Relaxed structures: In0.5625Al0.4375As0.6875Sb0.3125/GaSb on GaSb(001)

Each layer is strained to the substrate's lattice, and an alloy is one quasirandom cell.

A superlattice of the two layers (Al10As18Ga24In14Sb30), relaxed in r2SCAN:
96
Lattice="8.6394 0 0 0 8.6394 0 0 0 36.2324" pbc="T T T"
In 4.375 0.039 0.797
Al 4.351 4.303 0.786
In 8.58 4.325 0.818
In 8.562 0.005 0.86
As 2.271 4.314 2.119
As 2.172 0.024 2.235
As 6.337 4.306 2.308
As 6.441 0.029 2.475
In 2.196 2.2 3.704
Al 6.347 6.437 3.669
In 2.268 6.46 3.655
Al 6.43 2.223 3.758
As 8.554 2.299 5.095
Sb 8.547 6.376 5.142
As 4.398 2.184 5.214
As 4.412 6.457 5.205
Al 4.364 8.633 6.473
In 8.572 0.127 6.607
Al 4.272 4.323 6.565
Al 0.07 4.207 6.658
As 2.2 4.32 7.966
Sb 6.456 4.235 8.1
Sb 2.284 8.626 8.084
Sb 6.32 0.078 8.238
In 2.312 2.282 9.653
In 2.2 6.349 9.722
Al 6.314 2.214 9.773
In 6.455 6.424 9.817
Sb 8.569 2.17 11.145
As 4.397 2.304 11.293
As 0.02 6.447 11.252
As 4.313 6.344 11.361
In 4.348 0.025 12.702
Al 4.36 4.301 12.775
In 8.586 4.367 12.847
In 8.608 8.569 12.804
As 2.283 4.295 14.123
As 2.192 0.011 14.199
As 6.342 4.311 14.317
As 6.438 8.638 14.355
In 2.301 6.453 15.628
Al 6.349 6.467 15.629
In 2.187 2.176 15.694
Al 6.445 2.164 15.683
As 4.426 2.154 17.142
As 8.534 2.171 17.085
Sb 8.56 6.46 17.099
As 4.431 6.477 17.174
Ga 4.37 0.009 18.485
Ga 8.606 0.099 18.498
Ga 8.602 4.211 18.524
Ga 4.372 4.303 18.484
Sb 2.17 0.023 19.979
Sb 2.175 4.289 19.985
Sb 6.485 0.019 20.069
Sb 6.477 4.293 20.081
Ga 2.157 6.477 21.497
Ga 2.186 2.154 21.551
Ga 6.464 2.153 21.615
Ga 6.493 6.479 21.567
Sb 0.02 2.158 23.089
Sb 4.309 2.156 23.127
Sb 0.022 6.478 23.078
Sb 4.308 6.479 23.067
Ga 0.009 4.32 24.617
Ga 4.314 4.332 24.627
Ga 0.009 8.637 24.616
Ga 4.314 8.624 24.626
Sb 6.484 8.634 26.147
Sb 2.157 4.325 26.163
Sb 6.485 4.325 26.151
Sb 2.159 8.634 26.159
Ga 2.159 2.157 27.685
Ga 6.483 2.158 27.682
Ga 2.157 6.483 27.693
Ga 6.485 6.482 27.692
Sb 0.004 2.154 29.225
Sb 4.317 2.16 29.214
Sb 0.004 6.489 29.227
Sb 4.318 6.482 29.217
Ga 4.313 0.002 30.75
Ga 0.008 4.324 30.745
Ga 4.311 4.321 30.748
Ga 0.004 0 30.778
Sb 2.174 -0.001 32.314
Sb 2.157 4.328 32.294
Sb 6.481 4.326 32.255
Sb 6.463 8.638 32.284
Ga 2.167 2.172 33.838
Ga 6.471 2.176 33.785
Ga 6.457 6.468 33.804
Ga 2.181 6.475 33.859
Sb 8.612 2.154 35.316
Sb 4.345 2.251 35.343
Sb 8.611 6.496 35.319
Sb 4.347 6.409 35.394
